Relaxed structures: I4/mcm AgAuF4(110) on I-42d CuInS2(110)

1 cell of AgAuF4(110) on 1 of CuInS2(110), with [1-1-1] along [1-11]; the film is strained by +2.8% and −2.2% in the plane and +0.0% along its normal. The learned potential PET-MAD placed the film on the substrate, for up to three pairs of terminations. DFT then relaxed up to 6 Å on each side of the interface, with the rest of the substrate held and the rest of the film rigid, and the same atoms of each slab alone.

The interface (12 Ag, 12 Au, 12 Cu, 48 F, 12 In and 24 S atoms), relaxed in r2SCAN+rVV10:
120
Lattice="6.7768 0 0 -2.3177 6.3681 0 0 0 60.48" pbc="T T F"
S 1.046 3.769 6.858
S 5.702 0.843 6.982
In 1.35 5.997 7.59
Cu -0.854 2.984 7.658
Cu 2.058 3.312 8.84
S 4.342 3.916 8.927
In 0.067 0.03 9.007
S 2.329 0.976 9.147
S 1.138 4.064 10.832
In 5.593 3.179 10.942
Cu 1.089 6.367 10.942
S 5.591 0.704 11.067
S 2.187 0.704 12.779
Cu 0 0 12.891
In 2.23 3.184 12.891
S 4.546 4.072 13.004
S 5.705 0.888 14.722
In 3.388 0 14.835
Cu -1.159 3.184 14.835
S 1.028 3.888 14.948
S 4.416 3.888 16.666
In 0 0 16.778
Cu 2.23 3.184 16.778
S 2.316 0.888 16.891
S 1.157 4.072 18.609
Cu 3.388 0 18.722
In -1.159 3.184 18.722
S 5.575 0.704 18.835
S 2.187 0.704 20.553
Cu 0 0 20.665
In 2.23 3.184 20.665
S 4.546 4.072 20.778
S 5.705 0.888 22.496
In 3.388 0 22.609
Cu -1.159 3.184 22.609
S 1.028 3.888 22.722
S 4.433 3.889 24.457
S 2.284 0.905 24.62
Cu 2.229 3.213 24.593
In 4.434 6.367 24.559
Cu 0.972 6.288 26.433
S 5.422 0.755 26.531
S 1.21 4.017 26.482
In -1.146 3.26 26.572
Cu 4.503 6.117 27.877
S 2.055 0.612 28.193
In 2.381 3 28.546
S 4.596 4.064 28.656
Ag 0.948 6.185 30.065
F 1.156 3.79 30.151
F 3.184 2.201 30.58
F -0.542 1.773 31.855
Au 1.996 3.054 31.944
F 2.3 5.932 31.853
Au 4.236 6.233 31.908
F 1.695 0.148 31.956
F 4.549 4.327 31.968
F 0.772 3.927 33.254
F 3.057 2.245 33.436
Ag 5.35 3.039 33.857
Ag 0.8 6.244 33.953
F 5.377 0.655 34.482
F -1.472 5.45 34.51
F 2.259 1.141 35.893
F 0.02 2.695 35.903
Au 1.935 3.064 35.897
F 3.852 3.429 35.892
F 1.627 4.988 35.899
Au 4.175 6.245 35.891
F 5.392 0.648 37.311
F -1.501 5.484 37.318
Ag 5.328 3.065 37.884
Ag 0.788 6.249 37.881
F 3.048 2.296 38.448
F 0.84 3.835 38.449
F 1.623 0.245 39.866
F -0.602 1.804 39.874
Au 1.945 3.06 39.866
F 4.488 4.325 39.867
F 2.249 5.879 39.878
Au 4.165 6.247 39.871
F 3.046 2.3 41.292
F 0.845 3.832 41.286
Ag 5.335 3.065 41.856
Ag 0.78 6.249 41.859
F 5.387 0.65 42.423
F -1.5 5.48 42.423
F 2.259 1.141 43.842
Au 1.935 3.064 43.846
F 3.852 3.429 43.841
F 1.627 4.988 43.848
Au 4.175 6.245 43.841
F 0.02 2.695 43.852
F 5.392 0.648 45.261
F -1.501 5.484 45.267
Ag 5.328 3.065 45.833
Ag 0.788 6.249 45.831
F 3.048 2.296 46.398
F 0.84 3.835 46.398
F 1.623 0.245 47.816
F -0.602 1.804 47.823
Au 1.945 3.06 47.815
F 4.488 4.325 47.817
F 2.249 5.879 47.827
Au 4.165 6.247 47.821
F 3.081 2.248 49.184
F 0.813 3.867 49.19
Ag 5.334 3.065 49.764
Ag 0.777 6.243 49.91
F 5.455 0.749 50.593
F -1.567 5.377 50.606
F 3.858 3.313 51.743
F 2.224 1.147 51.775
F 0.031 2.803 51.752
Au 1.945 3.058 51.751
F 1.671 4.968 51.762
Au 4.164 6.248 52.013
F 5.486 0.82 53.413
F -1.625 5.32 53.428
Ag 5.331 3.071 53.571

The strained slab of I4/mcm AgAuF4(110) alone (12 Ag, 12 Au and 48 F atoms), relaxed in r2SCAN+rVV10:
72
Lattice="6.7768 0 0 -2.3177 6.3681 0 0 0 38.4" pbc="T T F"
Ag 0.758 6.252 7.526
F 2.903 2.129 7.679
F 0.92 4.006 7.688
Au 1.917 3.066 9.088
F 1.612 0.131 9.345
F -0.612 1.79 9.324
F 4.454 4.335 9.319
F 2.23 5.994 9.338
Au 4.151 6.246 9.339
F 2.966 2.2 10.491
F 0.877 3.931 10.499
Ag 5.306 3.063 11.19
Ag 0.763 6.251 11.305
F 5.337 0.682 11.858
F -1.49 5.44 11.863
F 2.237 1.146 13.236
F -0.002 2.699 13.247
Au 1.913 3.068 13.241
F 3.83 3.433 13.236
F 1.605 4.992 13.243
Au 4.152 6.249 13.235
F 5.37 0.652 14.655
F -1.523 5.489 14.662
Ag 5.305 3.069 15.228
Ag 0.766 6.254 15.225
F 3.026 2.3 15.792
F 0.818 3.839 15.793
F 1.601 0.249 17.21
F -0.624 1.808 17.217
Au 1.923 3.065 17.21
F 4.466 4.33 17.211
F 2.227 5.883 17.221
Au 4.143 6.252 17.215
F 3.024 2.305 18.636
F 0.822 3.836 18.63
Ag 5.313 3.07 19.2
Ag 0.758 6.253 19.202
F 5.365 0.655 19.767
F -1.522 5.484 19.767
F 2.237 1.146 21.186
F -0.002 2.699 21.196
Au 1.913 3.068 21.19
F 3.83 3.433 21.185
F 1.605 4.992 21.192
Au 4.152 6.249 21.185
F 5.37 0.652 22.605
F -1.523 5.489 22.611
Ag 5.305 3.069 23.177
Ag 0.766 6.254 23.174
F 3.026 2.3 23.742
F 0.818 3.839 23.742
F 1.601 0.249 25.16
F -0.624 1.808 25.167
Au 1.923 3.065 25.159
F 4.466 4.33 25.161
F 2.227 5.883 25.171
Au 4.143 6.252 25.165
F 3.059 2.252 26.527
F 0.791 3.871 26.533
Ag 5.312 3.07 27.108
Ag 0.755 6.247 27.254
F 5.433 0.753 27.937
F -1.589 5.381 27.95
F 2.202 1.151 29.119
F 0.009 2.808 29.096
Au 1.922 3.063 29.094
F 3.836 3.317 29.087
F 1.648 4.973 29.106
Au 4.142 6.253 29.357
F 5.463 0.824 30.756
F -1.647 5.324 30.771
Ag 5.309 3.075 30.915
